Relaxed structures from a DFT study of interstitial O in a stack of amorphous ZrO2 between TiN(001) electrodes with 5.2 more O per nm²

They can include metastable forms and reference structures, such as a clean host or a free molecule. Learned potentials proposed many of the starting structures, and made any amorphous part.

A periodic cell (N65O117Ti65Zr52), relaxed in r2SCAN:
299
Lattice="10.79 0 0 0 10.79 0 -0.3467 -0.4592 28.3002" pbc="T T T"
Ti 5.033 5.883 0.023
Ti 2.491 7.554 0.026
Ti 6.682 8.311 0.013
N 10.389 0.451 0.093
N 7.923 2.105 0.106
N 1.28 2.975 0.131
N 5.449 3.78 0.138
N 9.606 4.589 0.146
N 2.926 5.491 0.099
N 7.099 6.265 0.137
N 0.447 7.187 0.094
N 8.759 8.758 0.128
N 6.248 10.409 0.101
N 3.763 1.296 0.207
N 4.58 7.926 0.232
N 2.123 9.566 0.247
Ti 4.178 9.97 0.15
N 10 2.532 2.147
N 3.347 3.383 2.136
N 0.86 5.044 2.146
N 8.341 0.05 2.152
Ti 10.418 0.443 2.163
N 1.686 0.884 2.182
Ti 3.735 1.322 2.224
N 5.849 1.711 2.158
Ti 7.948 2.129 2.19
Ti 1.263 2.93 2.2
Ti 5.452 3.79 2.211
N 7.516 4.195 2.175
Ti 9.591 4.614 2.185
Ti 2.91 5.44 2.213
N 5.017 5.857 2.172
Ti 7.121 6.264 2.225
N 9.173 6.693 2.16
Ti 0.423 7.146 2.191
N 2.51 7.523 2.175
Ti 4.597 7.913 2.247
N 6.685 8.349 2.173
Ti 8.791 8.784 2.177
N 0.032 9.193 2.223
N 4.185 10.012 2.229
Ti 6.29 10.431 2.226
Ti 2.056 9.62 2.252
Ti 8.335 0.059 4.311
N 10.413 0.472 4.303
N 3.769 1.306 4.342
Ti 5.847 1.72 4.298
N 7.922 2.129 4.299
Ti 9.997 2.541 4.306
N 1.283 2.964 4.323
Ti 3.357 3.389 4.285
N 5.431 3.798 4.32
Ti 7.513 4.197 4.323
N 9.582 4.618 4.306
Ti 0.859 5.042 4.309
N 2.935 5.454 4.314
Ti 5.014 5.872 4.289
N 7.095 6.277 4.334
Ti 9.17 6.691 4.298
N 0.443 7.115 4.32
Ti 2.517 7.534 4.331
Ti 6.679 8.353 4.281
N 8.747 8.768 4.309
Ti 4.19 10.013 4.307
N 6.262 10.431 4.318
Ti 1.695 0.883 4.364
N 4.602 7.94 4.353
Ti 0.029 9.187 4.369
N 2.109 9.606 4.364
N 8.326 0.063 6.425
Ti 10.407 0.491 6.426
N 5.846 1.743 6.437
Ti 7.91 2.133 6.396
N 9.999 2.545 6.439
Ti 1.306 2.968 6.436
Ti 5.4 3.826 6.438
Ti 9.591 4.616 6.424
Ti 2.936 5.453 6.429
N 9.157 6.691 6.438
Ti 0.387 7.092 6.431
N 6.67 8.351 6.429
Ti 8.691 8.748 6.438
Ti 6.22 10.415 6.439
N 1.709 0.893 6.497
Ti 3.792 1.329 6.479
N 3.356 3.395 6.45
N 7.506 4.202 6.459
N 0.857 5.033 6.455
N 5.02 5.876 6.458
Ti 7.11 6.292 6.457
N 2.514 7.538 6.473
Ti 4.658 7.935 6.505
N 0.03 9.187 6.471
Ti 2.174 9.622 6.466
N 4.191 10.016 6.455
N 10.374 0.485 8.44
N 2.864 5.503 8.415
N 8.726 8.806 8.441
N 6.249 10.542 8.416
N 3.819 1.315 8.509
N 7.931 2.122 8.483
N 5.419 3.829 8.469
N 9.598 4.577 8.459
N 7.174 6.213 8.53
N 0.387 7.089 8.54
N 4.595 7.924 8.48
N 1.293 2.957 8.582
Ti -0.056 9.207 8.613
N 2.141 9.611 8.615
Ti 8.285 0.087 8.674
Ti 1.744 0.907 8.686
Ti 7.57 4.155 8.691
Ti 2.477 7.514 8.674
Ti 5.792 1.781 8.78
Ti 9.983 2.509 8.832
Ti 0.819 5.013 8.774
Ti 3.428 3.596 9.037
Ti 5.017 5.881 9.005
Ti 9.157 6.688 9.067
Ti 4.449 9.959 9.108
Ti 6.76 8.168 9.271
O 4.115 5.02 10.409
O 5.768 9.229 10.421
O -0.023 9.276 10.445
O 8.128 0.089 10.476
O 1.443 0.794 10.504
O 7.612 3.935 10.523
O 2.613 7.643 10.52
O 8.079 7.754 10.545
O 5.891 1.952 10.595
O 0.991 4.781 10.599
O 5.725 6.701 10.582
O 9.97 2.499 10.666
O 3.164 2.871 10.704
O 9.357 5.825 10.708
O 3.821 10.461 10.84
Zr 1.977 9.606 11.116
Zr 1.258 2.759 11.429
Zr 7.891 1.947 11.659
Zr 7.391 5.691 11.661
Zr 9.115 9.379 11.864
Zr 3.813 6.526 12.015
Zr 4.617 2.738 12.293
Zr -0.124 5.685 12.282
O 10.197 7.686 12.442
Zr 5.423 9.88 12.352
O 9.222 0.516 12.545
O 6.197 4.09 12.606
O 7.276 9.016 12.561
O 3.874 8.51 12.671
O 6.169 0.989 12.848
O 2.511 1.883 12.815
O 1.842 6.561 12.8
O 1.095 9.887 12.874
O 3.681 4.577 13.008
O 0.836 3.993 13.054
O 8.778 5.243 13.165
O 6.303 6.594 13.186
O 8.372 2.575 13.547
O 4.009 -0.081 13.912
O 9.252 9.251 14.141
Zr 2.052 0.545 14.243
O 3.98 6.552 14.219
Zr 0.397 8.243 14.169
O 4.746 2.693 14.296
Zr 2.146 5.162 14.396
Zr 5.441 4.994 14.454
O 0.183 6.136 14.49
Zr 7.41 8.021 14.505
O 5.823 9.207 14.481
Zr 9.114 0.818 14.56
O 0.265 1.387 14.667
Zr 3.875 8.609 14.914
Zr 8.451 4.15 15.002
Zr 5.411 0.952 15.125
O 1.992 9.333 15.131
O 7.249 6.107 15.426
O 7.347 0.723 15.721
O 6.659 3.735 15.771
O 2.435 1.458 16.014
O 9.281 2.529 16.012
O 1.106 4.148 16.023
O 2.19 6.636 15.961
O -0.177 8.078 16.07
O 4.3 4.854 16.23
O 9.724 -0.044 16.456
O 4.678 7.643 16.55
O 4.478 10.229 16.478
Zr 0.558 2.292 16.643
O 9.293 5.226 16.567
O 7.387 8.338 16.586
Zr 0.29 6.126 16.72
O 4.863 1.91 16.824
Zr 3.446 6.3 17.547
Zr 8.395 0.979 17.633
Zr 5.481 3.628 17.628
Zr 7.986 6.527 17.576
Zr 0.025 9.393 17.628
O 1.084 0.393 17.815
Zr 5.673 9.01 17.785
Zr 3.288 0.923 17.907
O 9.95 7.36 18.216
O 9.95 2.193 18.442
O 7.221 2.609 18.433
O 1.459 5.895 18.425
O 6.93 -0.185 18.485
O 1.88 2.607 18.508
O 6.58 5.372 18.501
O 1.78 8.71 18.504
O 4.036 4.74 18.716
O 4.413 7.578 19.036
O 4.448 10.244 19.035
O 9.616 10.311 19.041
O 7.129 7.891 19.084
O 4.44 2.196 19.187
O 9.228 5.224 19.217
Zr 0.413 1.183 19.719
Zr 8.196 3.685 19.948
O 2.355 0.364 19.955
Zr 2.919 3.638 20.013
Zr 0.021 6.473 19.953
Zr 3.026 9.008 20.027
Zr 5.934 0.873 20.161
Zr 5.919 6.639 20.395
Zr 8.189 9.315 20.478
O 9.993 8.174 20.745
O 7.996 0.662 20.756
O 6.446 2.716 20.958
O 1.637 7.62 21.02
O 6.209 9.708 20.985
O 1.304 2.535 21.111
O 1.735 5.059 21.089
O 9.535 2.828 21.216
O 7.223 5.066 21.217
O 4.54 5.279 21.339
O 0.204 0.197 21.598
O 7.292 7.543 21.594
O 4.373 7.788 21.589
O 3.697 2.904 21.688
O 10.025 5.546 21.664
O 4.687 0.628 21.826
Zr 2.658 1.069 21.996
O 2.765 9.745 22.005
Zr 2.877 6.322 22.321
Zr 0.474 8.902 22.328
Zr 5.577 3.759 22.411
Zr 0.307 4.002 22.407
O 8.894 9.708 22.444
Zr 9.041 1.104 22.48
Zr 5.004 9.534 22.646
Zr 8.254 6.176 22.749
O 7.715 2.369 23.467
O 9.978 7.618 23.553
O 1.905 7.717 23.578
O 10.386 2.482 23.682
O 6.685 5.092 23.723
O 2.113 1.792 23.832
O 1.478 5.101 23.788
O 3.974 5.697 23.984
O 6.608 9.918 23.969
O 1.05 10.067 24.016
O 4.871 2.869 24.06
O 9.513 4.934 24.074
O 7.511 7.385 24.285
O 3.956 -0.205 24.367
O 9.418 0.272 24.413
O 4.623 8.227 24.397
Zr 8.584 9.172 24.472
Zr 8.614 3.292 24.916
Zr 5.698 6.524 24.914
Zr 0.457 1.031 24.96
Zr 2.474 9.008 25.027
Zr 3.781 1.762 25.16
Zr -0.266 6.434 25.275
Zr 2.717 5.173 25.574
Zr 5.635 9.826 25.775
O 9.956 8.292 26.011
O 1.993 7.114 26.216
O 1.992 1.169 26.326
O 9.807 2.17 26.294
O 7.235 3.66 26.342
O 0.681 4.798 26.325
O 7.745 10.107 26.324
O 5.321 1.03 26.406
O 3.157 3.367 26.356
O 4.618 5.625 26.439
O 8.945 5.952 26.416
O 6.172 7.902 26.478
O 0.814 9.977 26.517
O 3.745 9.429 26.61
Ti -0.25 8.841 27.748
Ti 1.424 0.363 27.955
Ti 7.966 -0.441 28.114
Ti 7.154 3.719 28.104
Ti 9.676 2.094 28.152
Ti 0.518 4.571 28.165
Ti 8.82 6.238 28.177
Ti 5.487 1.273 28.276
Ti 2.975 2.93 28.272

A periodic cell (N65O117Ti65Zr52), relaxed in r2SCAN:
299
Lattice="10.79 0 0 0 10.79 0 -0.3467 -0.4592 28.3002" pbc="T T T"
Ti 5.045 5.858 0.025
Ti 2.506 7.535 0.026
Ti 6.7 8.285 0.016
N 10.407 0.424 0.085
N 7.94 2.082 0.103
N 1.298 2.954 0.136
N 5.461 3.757 0.145
N 9.621 4.569 0.148
N 2.939 5.465 0.114
N 7.115 6.242 0.137
N 0.463 7.16 0.1
N 8.777 8.73 0.121
N 6.264 10.388 0.099
N 3.777 1.275 0.212
N 4.594 7.9 0.235
N 2.14 9.535 0.25
Ti 4.195 9.947 0.154
N 8.359 0.024 2.144
N 10.018 2.508 2.14
N 3.364 3.359 2.149
Ti 10.437 0.417 2.159
N 1.703 0.857 2.176
Ti 3.751 1.296 2.23
N 5.865 1.686 2.157
Ti 7.964 2.106 2.187
Ti 1.279 2.909 2.206
Ti 5.466 3.762 2.217
N 7.532 4.171 2.175
Ti 9.609 4.591 2.188
N 0.878 5.019 2.156
Ti 2.93 5.412 2.227
N 5.033 5.831 2.177
Ti 7.139 6.238 2.224
N 9.19 6.668 2.162
Ti 0.443 7.115 2.191
N 2.529 7.494 2.182
Ti 4.61 7.889 2.247
N 6.703 8.324 2.172
Ti 8.812 8.756 2.168
N 0.05 9.164 2.22
N 4.202 9.985 2.228
Ti 6.309 10.408 2.219
Ti 2.074 9.59 2.255
Ti 8.354 0.024 4.299
N 10.431 0.442 4.293
N 3.786 1.276 4.338
Ti 5.867 1.692 4.294
N 7.941 2.103 4.293
Ti 10.013 2.515 4.297
N 1.298 2.937 4.32
Ti 3.372 3.359 4.328
N 5.451 3.769 4.322
Ti 7.53 4.177 4.323
N 9.601 4.594 4.309
Ti 0.879 5.021 4.326
N 2.956 5.426 4.337
Ti 5.035 5.844 4.297
N 7.113 6.251 4.339
Ti 9.187 6.668 4.301
N 0.464 7.086 4.331
Ti 2.534 7.498 4.342
Ti 6.7 8.323 4.277
N 8.767 8.739 4.304
Ti 4.212 9.985 4.301
N 6.282 10.404 4.31
Ti 1.71 0.854 4.356
N 4.622 7.912 4.354
Ti 0.046 9.152 4.362
N 2.127 9.575 4.364
N 8.348 0.036 6.407
Ti 10.429 0.459 6.41
Ti 3.81 1.264 6.449
N 5.865 1.71 6.428
Ti 7.938 2.105 6.387
N 10.014 2.518 6.424
Ti 1.287 2.941 6.417
Ti 5.447 3.793 6.433
Ti 9.599 4.596 6.432
N 5.046 5.845 6.448
N 9.173 6.666 6.438
N 6.694 8.322 6.433
Ti 8.717 8.716 6.441
N 4.21 9.991 6.441
Ti 6.246 10.392 6.438
N 1.722 0.858 6.479
N 3.372 3.356 6.487
N 7.527 4.175 6.463
N 0.891 5.011 6.479
Ti 2.989 5.45 6.458
Ti 7.114 6.259 6.477
Ti 0.416 7.06 6.463
N 2.543 7.5 6.494
Ti 4.677 7.917 6.512
N 0.057 9.155 6.462
Ti 2.188 9.575 6.458
N 10.399 0.46 8.424
N 8.776 8.814 8.403
N 6.282 10.507 8.396
N 3.833 1.267 8.504
N 7.95 2.093 8.46
N 5.44 3.772 8.493
N 9.613 4.553 8.463
N 0.393 7.064 8.544
N 4.587 7.96 8.469
N 1.265 2.924 8.556
N 3.01 5.444 8.556
N 7.164 6.161 8.551
Ti -0.026 9.162 8.617
N 2.155 9.583 8.624
Ti 8.314 0.07 8.665
Ti 1.702 0.848 8.69
Ti 3.367 3.356 8.711
Ti 7.593 4.104 8.699
Ti 2.61 7.49 8.718
Ti 5.827 1.767 8.806
Ti 10.016 2.494 8.834
Ti 0.832 5.021 8.769
Ti 5.081 5.753 9.132
Ti 9.106 6.692 9.096
Ti 4.416 10.018 9.11
Ti 6.687 8.246 9.268
O -0.011 9.306 10.434
O 5.773 9.371 10.426
O 8.144 0.107 10.459
O 1.482 0.83 10.493
O 3.147 3.181 10.543
O 7.619 3.829 10.534
O 5.738 6.956 10.489
O 8.082 7.865 10.476
O 5.84 1.925 10.623
O 10.021 2.49 10.649
O 0.889 4.864 10.581
O 2.693 7.628 10.554
O 9.205 5.835 10.71
O 3.783 10.472 10.848
O 4.95 4.926 10.908
Zr 1.983 9.576 11.133
Zr 1.276 2.852 11.357
Zr 7.14 5.586 11.624
Zr 7.864 1.927 11.719
Zr 9.075 9.358 11.843
Zr 3.943 6.623 12.143
Zr 4.591 2.993 12.158
Zr 10.546 5.73 12.287
O 10.256 7.737 12.372
Zr 5.43 9.95 12.376
O 7.233 8.951 12.547
O 9.189 0.482 12.561
O 2.568 1.982 12.703
O 3.849 8.605 12.719
O 6.366 4.001 12.829
O 6.306 0.976 12.916
O 1.82 6.672 12.859
O 1.113 9.955 12.87
O 0.815 4.06 13.003
O 3.642 4.674 13.029
O 6.003 6.56 13.061
O 8.646 5.404 13.165
O 8.508 2.613 13.535
O 4.04 0.016 13.927
O 9.222 9.19 14.123
Zr 2.068 0.647 14.172
O 4.693 2.786 14.228
Zr 0.415 8.276 14.152
O 3.906 6.618 14.315
Zr 2.07 5.263 14.374
Zr 5.352 4.975 14.539
O 0.102 6.175 14.476
Zr 7.37 7.987 14.471
O 5.818 9.195 14.477
Zr 9.107 0.833 14.566
O 0.26 1.419 14.645
Zr 8.346 4.172 14.951
Zr 3.859 8.701 14.951
Zr 5.408 1.099 15.101
O 1.977 9.426 15.123
O 7.065 6.084 15.326
O 7.335 0.78 15.729
O 6.611 3.703 15.826
O 2.416 1.506 15.979
O 9.254 2.57 16.013
O 1.028 4.193 16.016
O 2.114 6.66 15.998
O -0.158 8.113 16.065
O 4.264 4.893 16.314
O 9.708 -0.015 16.449
O 9.186 5.317 16.483
O 4.498 10.297 16.474
Zr 0.533 2.33 16.614
O 4.604 7.711 16.596
O 7.368 8.303 16.559
Zr 0.224 6.145 16.718
O 4.801 1.992 16.812
Zr 8.38 1.035 17.621
Zr 3.382 6.353 17.582
Zr 7.953 6.556 17.611
Zr 0.024 9.421 17.61
Zr 5.439 3.666 17.698
O 1.082 0.414 17.793
Zr 5.659 9.057 17.784
Zr 3.274 0.96 17.88
O 9.908 7.399 18.211
O 9.941 2.229 18.442
O 1.399 5.906 18.438
O 6.932 -0.152 18.486
O 1.867 2.632 18.487
O 7.192 2.63 18.475
O 6.546 5.403 18.532
O 1.774 8.717 18.503
O 3.995 4.81 18.78
O 4.437 10.282 19.027
O 9.626 10.351 19.043
O 4.4 7.619 19.063
O 7.114 7.933 19.09
O 4.425 2.24 19.185
O 9.202 5.251 19.181
Zr 0.397 1.188 19.694
O 2.344 0.396 19.94
Zr -0.004 6.512 19.948
Zr 2.87 3.655 20.009
Zr 8.176 3.723 19.966
Zr 3.015 9.045 20.028
Zr 5.927 0.907 20.165
Zr 5.889 6.681 20.409
Zr 8.184 9.354 20.475
O 9.986 8.217 20.739
O 7.991 0.693 20.766
O 6.428 2.739 20.986
O 1.625 7.64 21.02
O 6.202 9.747 20.989
O 1.263 2.56 21.098
O 1.72 5.081 21.114
O 9.499 2.878 21.25
O 7.204 5.099 21.22
O 4.536 5.331 21.38
O 0.202 0.228 21.599
O 9.997 5.574 21.639
O 7.276 7.577 21.602
O 4.351 7.833 21.601
O 3.667 2.934 21.685
O 4.652 0.645 21.819
Zr 2.623 1.096 21.987
O 2.718 9.773 21.999
Zr 2.86 6.351 22.333
Zr 0.478 8.938 22.323
Zr 5.545 3.793 22.418
Zr 0.275 4.033 22.402
O 8.891 9.733 22.446
Zr 9.037 1.125 22.495
Zr 8.238 6.2 22.746
Zr 5 9.561 22.652
O 7.721 2.367 23.506
O 9.973 7.629 23.54
O 1.896 7.744 23.591
O 10.393 2.497 23.69
O 6.679 5.104 23.729
O 2.118 1.808 23.841
O 1.438 5.151 23.81
O 9.512 4.941 24.043
O 3.957 5.7 23.994
O 6.61 9.929 23.968
O 1.048 10.09 24.022
O 4.864 2.881 24.063
O 7.511 7.395 24.296
O 3.951 -0.209 24.372
O 9.427 0.278 24.423
O 4.633 8.23 24.397
Zr 8.594 9.176 24.468
Zr 8.624 3.308 24.93
Zr 5.693 6.528 24.918
Zr 0.46 1.049 24.966
Zr 2.461 9.027 25.045
Zr 3.79 1.752 25.155
Zr -0.238 6.422 25.236
Zr 2.721 5.167 25.581
Zr 5.645 9.812 25.777
O 9.978 8.269 26.005
O 2.006 7.098 26.225
O 2.005 1.153 26.333
O 9.819 2.173 26.301
O 7.234 3.649 26.35
O 0.694 4.778 26.327
O 7.757 10.084 26.323
O 5.329 1.017 26.407
O 3.17 3.353 26.366
O 4.624 5.609 26.444
O 8.979 5.917 26.401
O 6.175 7.886 26.484
O 0.845 9.946 26.518
O 3.757 9.416 26.615
Ti -0.236 8.81 27.742
Ti 1.44 0.335 27.961
Ti 7.166 3.698 28.111
Ti 7.984 10.327 28.114
Ti 9.69 2.074 28.16
Ti 0.535 4.55 28.163
Ti 8.839 6.209 28.16
Ti 5.502 1.252 28.278
Ti 2.984 2.897 28.252

A periodic cell (N65O117Ti65Zr52), relaxed in r2SCAN:
299
Lattice="10.79 0 0 0 10.79 0 -0.3467 -0.4592 28.3002" pbc="T T T"
Ti 5.03 5.838 0.012
Ti 6.681 8.264 0.023
N 10.391 0.405 0.091
N 7.925 2.062 0.113
N 1.283 2.938 0.141
N 5.442 3.737 0.148
N 9.603 4.552 0.149
N 2.924 5.443 0.117
N 7.094 6.221 0.141
N 0.446 7.141 0.093
Ti 2.487 7.513 0.051
N 8.758 8.713 0.134
N 6.251 10.366 0.109
N 3.767 1.251 0.224
N 4.581 7.879 0.244
Ti 4.182 9.927 0.16
N 2.122 9.517 0.25
N 9.998 2.488 2.141
N 3.345 3.337 2.147
N 8.341 0.002 2.156
Ti 10.416 0.399 2.167
N 1.685 0.837 2.177
Ti 3.733 1.275 2.237
N 5.848 1.663 2.165
Ti 7.944 2.086 2.189
Ti 1.263 2.891 2.204
Ti 5.445 3.746 2.224
N 7.513 4.15 2.181
Ti 9.589 4.567 2.188
N 0.857 5 2.153
Ti 2.908 5.387 2.228
N 5.012 5.809 2.186
Ti 7.124 6.221 2.232
N 9.168 6.649 2.164
Ti 0.415 7.093 2.195
N 2.508 7.474 2.181
N 6.684 8.301 2.179
Ti 8.787 8.737 2.164
N 0.028 9.144 2.224
N 4.183 9.962 2.237
Ti 6.288 10.378 2.24
Ti 4.597 7.862 2.255
Ti 2.058 9.571 2.256
Ti 8.349 0.002 4.31
N 10.41 0.422 4.296
N 3.766 1.252 4.334
Ti 5.862 1.669 4.303
N 7.92 2.078 4.301
Ti 9.98 2.493 4.296
N 1.271 2.916 4.314
Ti 3.351 3.329 4.329
N 5.429 3.74 4.312
Ti 7.51 4.154 4.331
N 9.574 4.577 4.309
Ti 0.848 5.002 4.325
N 2.927 5.402 4.316
Ti 5.016 5.822 4.332
N 7.09 6.229 4.343
Ti 9.158 6.659 4.304
N 0.438 7.066 4.326
Ti 2.503 7.483 4.337
Ti 6.683 8.305 4.289
N 8.748 8.721 4.324
Ti 4.177 9.961 4.319
N 6.263 10.381 4.325
Ti 1.676 0.829 4.36
N 4.598 7.889 4.365
Ti 0.023 9.133 4.361
N 2.1 9.555 4.359
N 8.335 0.005 6.443
Ti 10.411 0.443 6.399
Ti 3.777 1.245 6.421
Ti 7.925 2.071 6.412
N 9.989 2.498 6.429
Ti 1.252 2.916 6.401
Ti 5.427 3.718 6.385
Ti 9.579 4.569 6.432
Ti 2.9 5.41 6.398
Ti 0.379 7.048 6.447
N 6.676 8.306 6.405
Ti 2.148 9.553 6.442
Ti 6.246 10.333 6.399
N 1.692 0.842 6.479
N 5.848 1.663 6.454
N 3.336 3.325 6.47
N 7.499 4.152 6.462
N 0.847 4.989 6.476
N 5.007 5.802 6.483
Ti 7.12 6.278 6.466
N 9.145 6.655 6.465
N 2.51 7.476 6.483
Ti 4.651 7.91 6.508
Ti 8.701 8.713 6.509
N 0.044 9.14 6.464
N 4.185 9.966 6.495
N 10.389 0.452 8.457
N 3.777 1.269 8.5
N 7.943 2.086 8.461
N 5.4 3.739 8.475
N 9.573 4.543 8.454
N 2.911 5.404 8.513
N 7.107 6.151 8.547
N 0.38 7.053 8.533
N 4.525 7.822 8.483
N 8.865 8.797 8.455
N 6.26 10.56 8.473
N 1.244 2.915 8.59
Ti 4.934 5.659 8.603
Ti 0.019 9.122 8.645
N 2.15 9.586 8.608
Ti 8.413 0.048 8.676
Ti 1.631 0.859 8.667
Ti 3.321 3.317 8.687
Ti 7.572 4.11 8.66
Ti 0.805 5.034 8.736
Ti 2.545 7.447 8.7
Ti 5.806 1.805 8.822
Ti 9.986 2.513 8.866
Ti 4.19 10.097 8.852
Ti 8.989 6.752 9.06
O 6.037 9.719 9.581
Ti 6.163 7.745 9.816
O 8.18 0.157 10.473
O 1.541 0.839 10.509
O 7.666 3.826 10.515
O 5.319 5.958 10.493
O 0.021 9.255 10.484
O 5.844 1.947 10.621
O 3.284 3.276 10.565
O 0.95 4.868 10.57
O 2.57 7.646 10.55
O 7.842 7.664 10.556
O 10.071 2.534 10.673
O 9.332 5.88 10.689
O 3.896 10.351 10.737
Zr 2 9.62 11.188
Zr 1.352 2.873 11.302
O 5.256 8.191 11.319
Zr 7.824 1.975 11.736
Zr 7.432 5.547 11.68
Zr 9.113 9.487 11.881
Zr 3.847 6.832 12.084
Zr 4.59 2.822 12.259
Zr -0.119 5.736 12.257
Zr 5.293 9.942 12.432
O 10.078 7.712 12.492
O 9.227 0.596 12.565
O 6.283 4.017 12.627
O 7.252 9.254 12.554
O 2.612 1.943 12.685
O 1.799 6.689 12.847
O 3.407 8.788 12.818
O 6.118 1.077 12.875
O 3.779 4.773 12.871
O 0.963 10.013 12.885
O 0.964 4.068 12.991
O 8.841 5.137 13.127
O 6.407 6.574 13.126
O 8.34 2.576 13.625
O 4.025 0.061 14
O 9.219 9.332 14.148
Zr 2.009 0.654 14.202
O 4.041 6.713 14.203
Zr 0.377 8.303 14.152
O 4.665 2.875 14.288
Zr 2.168 5.26 14.341
Zr 5.442 5.053 14.43
Zr 7.379 8.07 14.447
O 5.683 9.072 14.373
O 0.166 6.154 14.484
Zr 9.116 0.846 14.588
O 0.26 1.519 14.659
Zr 8.45 4.172 15.026
Zr 3.751 8.73 15.034
Zr 5.401 1.156 15.144
O 1.87 9.525 15.202
O 7.27 6.138 15.392
O 7.323 0.777 15.729
O 6.637 3.754 15.76
O 2.196 6.779 15.914
O 2.422 1.527 15.992
O 1.149 4.232 16.002
O 10.566 8.117 16.037
O 9.28 2.573 16.061
O 4.32 4.98 16.206
O 9.718 0.005 16.46
O 7.344 8.384 16.529
O 4.523 10.322 16.472
Zr 0.586 2.384 16.65
O 9.296 5.265 16.581
O 4.624 7.748 16.601
Zr 0.287 6.181 16.68
O 4.795 2.04 16.833
Zr 8.408 1.048 17.65
Zr 5.488 3.724 17.641
Zr 3.422 6.372 17.55
Zr 7.99 6.6 17.553
Zr 0.053 9.446 17.59
O 1.084 0.464 17.803
Zr 5.689 9.079 17.796
Zr 3.281 0.984 17.916
O 9.955 7.418 18.199
O 7.217 2.685 18.439
O 1.451 5.956 18.391
O 6.94 -0.115 18.491
O 9.946 2.26 18.485
O 1.895 2.666 18.499
O 6.563 5.465 18.468
O 1.816 8.765 18.457
O 4.012 4.787 18.691
O 4.452 10.295 19.033
O 9.65 10.354 19.033
O 4.416 7.617 19.059
O 7.143 7.958 19.064
O 4.449 2.238 19.215
O 9.209 5.28 19.216
Zr 0.412 1.208 19.72
O 2.356 0.405 19.941
Zr 0.015 6.514 19.936
Zr 2.935 3.678 20.03
Zr 8.217 3.722 19.965
Zr 3.032 9.045 20.018
Zr 5.939 0.914 20.186
Zr 5.928 6.689 20.388
Zr 8.21 9.361 20.483
O 10.01 8.216 20.739
O 8.02 0.701 20.761
O 6.462 2.743 20.994
O 1.651 7.653 20.992
O 6.22 9.746 20.99
O 1.307 2.57 21.105
O 1.732 5.094 21.082
O 7.215 5.106 21.203
O 9.533 2.875 21.254
O 4.532 5.302 21.294
O 0.226 0.229 21.604
O 10.027 5.583 21.649
O 7.319 7.58 21.578
O 4.392 7.813 21.604
O 3.69 2.938 21.714
O 4.678 0.652 21.837
Zr 2.646 1.094 21.996
O 2.758 9.774 21.987
Zr 2.886 6.35 22.31
Zr 0.496 8.929 22.328
Zr 5.561 3.8 22.417
Zr 0.298 4.035 22.407
O 8.905 9.736 22.447
Zr 9.058 1.128 22.508
Zr 8.262 6.2 22.741
Zr 5.013 9.555 22.657
O 7.75 2.363 23.519
O 9.995 7.636 23.554
O 1.93 7.743 23.558
O 10.418 2.494 23.697
O 6.696 5.105 23.713
O 2.137 1.797 23.848
O 1.473 5.135 23.787
O 9.529 4.941 24.045
O 3.988 5.679 23.959
O 6.617 9.922 23.975
O 1.073 10.083 24.019
O 4.901 2.866 24.062
O 7.522 7.392 24.284
O 3.962 -0.22 24.379
O 9.452 0.266 24.427
O 4.643 8.217 24.397
Zr 8.599 9.178 24.478
Zr 8.645 3.311 24.948
Zr 5.707 6.521 24.913
Zr 0.48 1.042 24.98
Zr 2.468 9.007 25.048
Zr 3.811 1.751 25.155
Zr -0.253 6.424 25.274
Zr 2.718 5.166 25.555
Zr 5.645 9.799 25.786
O 9.96 8.271 26.02
O 1.981 7.085 26.197
O 9.823 2.159 26.305
O 3.171 3.36 26.348
O 7.231 3.633 26.35
O 0.689 4.764 26.317
O 7.751 10.075 26.329
O 5.323 1.001 26.418
O 2.021 1.159 26.353
O 4.613 5.611 26.435
O 8.957 5.901 26.403
O 6.177 7.87 26.485
O 0.842 9.951 26.516
O 3.755 9.392 26.619
Ti -0.242 8.808 27.757
Ti 1.431 0.321 27.974
Ti 7.15 3.679 28.113
Ti 7.966 10.309 28.126
Ti 9.675 2.054 28.17
Ti 2.965 2.875 28.231
Ti 0.52 4.532 28.158
Ti 8.825 6.189 28.174
Ti 5.484 1.231 28.293
